Relaxed structures from a DFT study of the reaction Ge2H6(g) → GeH3* + GeH3* (dissociative adsorption; GeH3 goes to the Ge adatom and GeH3 to the Ge rest atom) at an adatom and the nearest rest atom (bare Ge and bare Ge) on clean Ge(111)-2×2 with adatoms

They can include metastable forms and reference structures, such as a clean host or a free molecule. Learned potentials proposed many of the starting structures, and made any amorphous part.

A slab (Ge99H12), relaxed in r2SCAN+rVV10 with the first 36 atoms held:
111
Lattice="13.8573 0 0 6.9286 12.0007 0 0 0 32.5" pbc="T T F"
H 0 0 6
H 6.929 0 6
H 3.464 2 6
H 10.393 2 6
H 6.929 4 6
H 13.857 4 6
H 3.464 6 6
H 10.393 6 6
H 6.929 8.001 6
H 13.857 8.001 6
H 10.393 10.001 6
H 17.322 10.001 6
Ge 0 0 7.54
Ge 6.929 0 7.54
Ge 3.464 2 7.54
Ge 10.393 2 7.54
Ge 6.929 4 7.54
Ge 13.857 4 7.54
Ge 3.464 6 7.54
Ge 10.393 6 7.54
Ge 6.929 8.001 7.54
Ge 13.857 8.001 7.54
Ge 10.393 10.001 7.54
Ge 17.322 10.001 7.54
Ge 2.309 0 8.357
Ge 9.238 0 8.357
Ge 5.774 2 8.357
Ge 12.703 2 8.357
Ge 2.309 4 8.357
Ge 9.238 4 8.357
Ge 5.774 6 8.357
Ge 12.703 6 8.357
Ge 9.238 8.001 8.357
Ge 16.167 8.001 8.357
Ge 5.774 10.001 8.357
Ge 12.703 10.001 8.357
Ge 2.305 0.008 10.807
Ge 5.774 2 10.759
Ge 12.711 2.001 10.807
Ge 2.305 3.993 10.808
Ge 9.234 4.008 10.807
Ge 5.783 6.001 10.807
Ge 12.703 6 10.759
Ge 9.234 7.993 10.807
Ge 16.162 8.009 10.807
Ge 5.774 10 10.76
Ge 12.711 10.001 10.807
Ge 16.162 11.994 10.807
Ge 4.631 0.019 11.596
Ge 8.061 2 11.596
Ge 4.631 3.98 11.596
Ge 11.56 4.019 11.596
Ge 14.99 6 11.596
Ge 4.631 8.02 11.596
Ge 11.56 7.98 11.595
Ge 8.061 10 11.595
Ge 18.488 11.98 11.595
Ge 1.155 2 11.67
Ge 8.084 6 11.669
Ge 15.012 10.001 11.669
Ge 4.659 0.072 14.047
Ge 7.996 2.001 14.046
Ge 4.661 3.926 14.046
Ge 11.588 4.073 14.047
Ge 14.926 6.001 14.046
Ge 11.59 7.926 14.046
Ge 18.517 8.074 14.046
Ge 7.997 10.002 14.045
Ge 18.519 11.926 14.045
Ge 15.011 2.002 14.145
Ge 8.083 6.002 14.145
Ge 15.011 10.002 14.145
Ge 10.391 1.996 14.476
Ge 3.464 5.998 14.477
Ge 10.391 9.997 14.478
Ge 0.004 0.007 15.001
Ge 3.457 1.999 15.002
Ge 6.932 4.007 15.001
Ge 13.86 3.995 15.002
Ge 10.386 6 15.002
Ge 6.931 7.995 15
Ge 13.862 8.007 15.002
Ge 17.315 10 15.001
Ge 13.859 11.995 15.001
Ge 10.39 2.023 16.868
Ge 17.314 6.02 16.868
Ge 10.392 10.024 16.868
Ge 6.844 0.154 17.503
Ge 3.632 2.012 17.503
Ge 6.84 3.862 17.501
Ge 13.772 4.153 17.504
Ge 10.561 6.012 17.503
Ge 13.768 7.863 17.502
Ge 6.843 8.154 17.5
Ge 17.489 10.012 17.501
Ge 20.696 11.863 17.502
Ge 9.291 0.101 18.022
Ge 12.596 2.007 18.028
Ge 9.287 3.922 18.031
Ge 16.219 4.099 18.025
Ge 5.668 6.007 18.024
Ge 16.215 7.923 18.031
Ge 9.29 8.101 18.022
Ge 12.597 10.008 18.028
Ge 9.286 11.923 18.031
Ge 5.774 2.006 18.761
Ge 12.701 6.007 18.762
Ge 19.63 10.006 18.76
Ge 10.39 2.003 19.457
Ge 17.322 6.006 19.457
Ge 10.39 10.005 19.457

A slab (Ge101H18), relaxed in r2SCAN+rVV10 with the first 36 atoms held:
119
Lattice="13.8573 0 0 6.9286 12.0007 0 0 0 32.5" pbc="T T F"
H 0 0 6
H 6.929 0 6
H 3.464 2 6
H 10.393 2 6
H 6.929 4 6
H 13.857 4 6
H 3.464 6 6
H 10.393 6 6
H 6.929 8.001 6
H 13.857 8.001 6
H 10.393 10.001 6
H 17.322 10.001 6
Ge 0 0 7.54
Ge 6.929 0 7.54
Ge 3.464 2 7.54
Ge 10.393 2 7.54
Ge 6.929 4 7.54
Ge 13.857 4 7.54
Ge 3.464 6 7.54
Ge 10.393 6 7.54
Ge 6.929 8.001 7.54
Ge 13.857 8.001 7.54
Ge 10.393 10.001 7.54
Ge 17.322 10.001 7.54
Ge 2.309 0 8.357
Ge 9.238 0 8.357
Ge 5.774 2 8.357
Ge 12.703 2 8.357
Ge 2.309 4 8.357
Ge 9.238 4 8.357
Ge 5.774 6 8.357
Ge 12.703 6 8.357
Ge 9.238 8.001 8.357
Ge 16.167 8.001 8.357
Ge 5.774 10.001 8.357
Ge 12.703 10.001 8.357
Ge 2.304 0.008 10.807
Ge 5.774 2 10.76
Ge 12.711 2 10.808
Ge 2.305 3.993 10.807
Ge 9.234 4.008 10.807
Ge 5.782 6.001 10.808
Ge 12.703 6 10.76
Ge 9.234 7.993 10.807
Ge 16.162 8.008 10.807
Ge 5.772 10.001 10.76
Ge 12.712 10.001 10.808
Ge 16.162 11.993 10.808
Ge 4.63 0.019 11.595
Ge 8.061 2 11.595
Ge 4.631 3.98 11.596
Ge 11.56 4.019 11.597
Ge 14.99 5.999 11.597
Ge 4.63 8.02 11.597
Ge 11.56 7.979 11.595
Ge 8.06 10 11.594
Ge 18.487 11.98 11.598
Ge 1.155 2 11.669
Ge 8.084 5.999 11.667
Ge 15.013 10 11.671
Ge 4.66 0.074 14.045
Ge 7.998 2.002 14.045
Ge 4.662 3.926 14.046
Ge 11.59 4.074 14.049
Ge 14.926 6.001 14.048
Ge 11.591 7.925 14.045
Ge 18.517 8.075 14.049
Ge 7.997 10.002 14.044
Ge 18.518 11.926 14.049
Ge 15.011 2.002 14.143
Ge 8.085 6 14.141
Ge 15.012 10.002 14.146
Ge 10.393 1.999 14.48
Ge 3.465 5.998 14.477
Ge 10.393 9.998 14.469
Ge 0.004 0.008 15.001
Ge 3.456 1.999 15
Ge 6.934 4.007 14.999
Ge 13.86 3.994 15.004
Ge 10.386 6 15.002
Ge 6.934 7.992 14.996
Ge 13.861 8.007 15.001
Ge 17.314 10.001 15.008
Ge 13.859 11.996 14.998
Ge 10.385 2.014 16.872
Ge 17.312 6.02 16.869
Ge 10.376 10.019 16.86
Ge 6.842 0.15 17.496
Ge 3.631 2.01 17.501
Ge 6.838 3.862 17.501
Ge 13.771 4.15 17.508
Ge 10.561 6.011 17.505
Ge 13.767 7.863 17.5
Ge 6.847 8.147 17.495
Ge 17.49 10.011 17.512
Ge 20.698 11.863 17.503
Ge 9.287 0.098 18.031
Ge 12.592 2.003 18.03
Ge 9.284 3.921 18.03
Ge 16.219 4.099 18.026
Ge 5.665 6.006 18.024
Ge 16.213 7.923 18.037
Ge 9.291 8.1 18.025
Ge 12.589 10.006 18.008
Ge 9.286 11.921 18.032
Ge 5.773 2.003 18.757
Ge 12.703 6.008 18.762
Ge 5.785 9.999 18.754
Ge 10.385 2.007 19.467
Ge 17.321 6.006 19.463
Ge 10.4 10.006 19.456
H 14.647 9.283 20.392
H 13.964 11.657 20.643
H 17.807 10.786 21.041
Ge 14.576 10.461 21.367
Ge 16.783 10.987 22.155
H 13.651 10.072 22.516
H 9.913 0.441 22.617
H 17.158 10.089 23.33

A slab (Ge101H18), relaxed in r2SCAN+rVV10 with the first 36 atoms held:
119
Lattice="13.8573 0 0 6.9286 12.0007 0 0 0 32.5" pbc="T T F"
H 0 0 6
H 6.929 0 6
H 3.464 2 6
H 10.393 2 6
H 6.929 4 6
H 13.857 4 6
H 3.464 6 6
H 10.393 6 6
H 6.929 8.001 6
H 13.857 8.001 6
H 10.393 10.001 6
H 17.322 10.001 6
Ge 0 0 7.54
Ge 6.929 0 7.54
Ge 3.464 2 7.54
Ge 10.393 2 7.54
Ge 6.929 4 7.54
Ge 13.857 4 7.54
Ge 3.464 6 7.54
Ge 10.393 6 7.54
Ge 6.929 8.001 7.54
Ge 13.857 8.001 7.54
Ge 10.393 10.001 7.54
Ge 17.322 10.001 7.54
Ge 2.309 0 8.357
Ge 9.238 0 8.357
Ge 5.774 2 8.357
Ge 12.703 2 8.357
Ge 2.309 4 8.357
Ge 9.238 4 8.357
Ge 5.774 6 8.357
Ge 12.703 6 8.357
Ge 9.238 8.001 8.357
Ge 16.167 8.001 8.357
Ge 5.774 10.001 8.357
Ge 12.703 10.001 8.357
Ge 2.305 0.008 10.807
Ge 5.774 1.999 10.76
Ge 12.712 2 10.808
Ge 2.305 3.992 10.807
Ge 9.234 4.008 10.807
Ge 5.784 6 10.808
Ge 12.702 5.999 10.76
Ge 9.234 7.993 10.808
Ge 16.163 8.008 10.807
Ge 5.775 10 10.76
Ge 12.712 10 10.808
Ge 16.164 11.993 10.807
Ge 4.631 0.018 11.596
Ge 8.062 1.998 11.595
Ge 4.631 3.979 11.594
Ge 11.56 4.019 11.598
Ge 14.99 5.999 11.595
Ge 4.631 8.019 11.595
Ge 11.56 7.979 11.597
Ge 8.062 10 11.596
Ge 18.489 11.979 11.596
Ge 1.156 1.999 11.67
Ge 8.085 5.999 11.67
Ge 15.014 10 11.668
Ge 4.661 0.073 14.047
Ge 7.999 2 14.045
Ge 4.662 3.924 14.044
Ge 11.589 4.073 14.049
Ge 14.927 6 14.046
Ge 11.591 7.924 14.048
Ge 4.661 8.074 14.045
Ge 7.999 10.002 14.047
Ge 18.521 11.925 14.047
Ge 1.155 2 14.145
Ge 8.084 6 14.146
Ge 15.014 10.002 14.142
Ge 10.395 1.996 14.478
Ge 3.466 5.997 14.473
Ge 10.395 9.997 14.476
Ge 0.005 0.006 15.004
Ge 3.457 1.999 15.002
Ge 6.933 4.005 14.999
Ge 13.862 3.993 15.003
Ge 10.386 5.999 15.008
Ge 6.933 7.994 14.999
Ge 13.864 8.008 14.998
Ge 17.316 9.999 15.002
Ge 13.862 11.994 14.999
Ge 10.384 2.02 16.869
Ge 17.308 6.016 16.864
Ge 10.385 10.018 16.867
Ge 6.842 0.15 17.501
Ge 3.632 2.01 17.504
Ge 6.839 3.862 17.498
Ge 13.772 4.151 17.506
Ge 10.561 6.009 17.511
Ge 13.77 7.865 17.497
Ge 6.843 8.151 17.499
Ge 17.491 10.008 17.504
Ge 20.696 11.862 17.507
Ge 9.288 0.095 18.022
Ge 12.592 2.007 18.029
Ge 9.284 3.919 18.037
Ge 16.219 4.098 18.027
Ge 5.664 6.006 18.014
Ge 16.216 7.919 18.031
Ge 9.29 8.098 18.025
Ge 12.594 10.006 18.024
Ge 9.287 11.92 18.032
Ge 5.775 2.003 18.759
Ge 12.709 6.011 18.758
Ge 5.775 10.001 18.763
Ge 10.385 1.998 19.463
Ge 3.47 6.005 19.457
Ge 10.392 10.003 19.46
H 7.957 6.486 20.216
H 7.004 4.255 20.726
H 10.999 5.038 21.184
Ge 7.754 5.446 21.32
Ge 9.89 4.765 22.195
H 6.884 6.074 22.405
H 9.876 3.268 22.5
H 10.206 5.512 23.488

A slab (Ge101H18), relaxed in r2SCAN+rVV10 with the first 36 atoms held:
119
Lattice="13.8573 0 0 6.9286 12.0007 0 0 0 32.5" pbc="T T F"
H 0 0 6
H 6.929 0 6
H 3.464 2 6
H 10.393 2 6
H 6.929 4 6
H 13.857 4 6
H 3.464 6 6
H 10.393 6 6
H 6.929 8.001 6
H 13.857 8.001 6
H 10.393 10.001 6
H 17.322 10.001 6
Ge 0 0 7.54
Ge 6.929 0 7.54
Ge 3.464 2 7.54
Ge 10.393 2 7.54
Ge 6.929 4 7.54
Ge 13.857 4 7.54
Ge 3.464 6 7.54
Ge 10.393 6 7.54
Ge 6.929 8.001 7.54
Ge 13.857 8.001 7.54
Ge 10.393 10.001 7.54
Ge 17.322 10.001 7.54
Ge 2.309 0 8.357
Ge 9.238 0 8.357
Ge 5.774 2 8.357
Ge 12.703 2 8.357
Ge 2.309 4 8.357
Ge 9.238 4 8.357
Ge 5.774 6 8.357
Ge 12.703 6 8.357
Ge 9.238 8.001 8.357
Ge 16.167 8.001 8.357
Ge 5.774 10.001 8.357
Ge 12.703 10.001 8.357
Ge 2.302 0.008 10.807
Ge 5.771 2 10.76
Ge 12.708 2 10.808
Ge 9.231 4.008 10.807
Ge 16.159 3.992 10.807
Ge 5.779 6.001 10.808
Ge 12.7 6 10.759
Ge 9.23 7.993 10.807
Ge 16.159 8.009 10.807
Ge 12.709 10.001 10.808
Ge 19.628 10.001 10.76
Ge 16.159 11.993 10.808
Ge 4.628 0.02 11.595
Ge 8.058 2 11.595
Ge 4.628 3.98 11.595
Ge 11.557 4.019 11.595
Ge 14.987 5.999 11.595
Ge 11.556 7.98 11.594
Ge 18.485 8.02 11.597
Ge 8.058 10.001 11.596
Ge 18.485 11.98 11.597
Ge 15.009 2 11.67
Ge 8.081 6 11.668
Ge 15.01 10.001 11.67
Ge 4.657 0.077 14.045
Ge 7.995 2.003 14.045
Ge 4.658 3.926 14.045
Ge 11.587 4.076 14.046
Ge 14.923 6 14.045
Ge 11.586 7.926 14.043
Ge 18.514 8.077 14.048
Ge 7.996 10.003 14.047
Ge 18.516 11.927 14.049
Ge 15.008 2.001 14.146
Ge 8.08 6.002 14.143
Ge 15.008 10.003 14.145
Ge 10.391 2.001 14.475
Ge 17.319 5.999 14.475
Ge 10.393 10 14.474
Ge 13.858 0.007 15.004
Ge 3.453 2.001 15.003
Ge 6.929 4.008 15.001
Ge 13.857 3.994 15.003
Ge 10.382 6.001 15.001
Ge 6.929 7.994 14.999
Ge 13.857 8.006 14.996
Ge 17.31 10.002 15.008
Ge 13.857 11.997 14.999
Ge 10.378 2.01 16.866
Ge 17.313 6.014 16.866
Ge 10.37 10.017 16.864
Ge 6.838 0.15 17.499
Ge 3.628 2.008 17.504
Ge 6.833 3.859 17.503
Ge 13.765 4.151 17.506
Ge 10.558 6.01 17.503
Ge 13.763 7.861 17.493
Ge 6.84 8.148 17.5
Ge 17.484 10.012 17.513
Ge 20.691 11.862 17.507
Ge 9.282 0.1 18.028
Ge 12.585 2.004 18.029
Ge 9.28 3.92 18.025
Ge 16.214 4.097 18.026
Ge 5.66 6.005 18.026
Ge 16.209 7.919 18.026
Ge 9.285 8.097 18.026
Ge 12.589 10.006 18.01
Ge 9.28 11.92 18.034
Ge 5.77 2 18.763
Ge 12.7 6.01 18.761
Ge 5.774 9.999 18.762
Ge 10.38 2.011 19.457
Ge 17.312 6.009 19.458
Ge 10.397 10.003 19.457
H 14.844 9.708 19.931
H 14.344 11.81 21.136
Ge 14.852 10.38 21.306
H 17.985 11.269 21.384
H 17.649 8.911 22.049
H 13.886 9.609 22.203
Ge 17.09 10.324 22.175
H 17.111 10.731 23.644
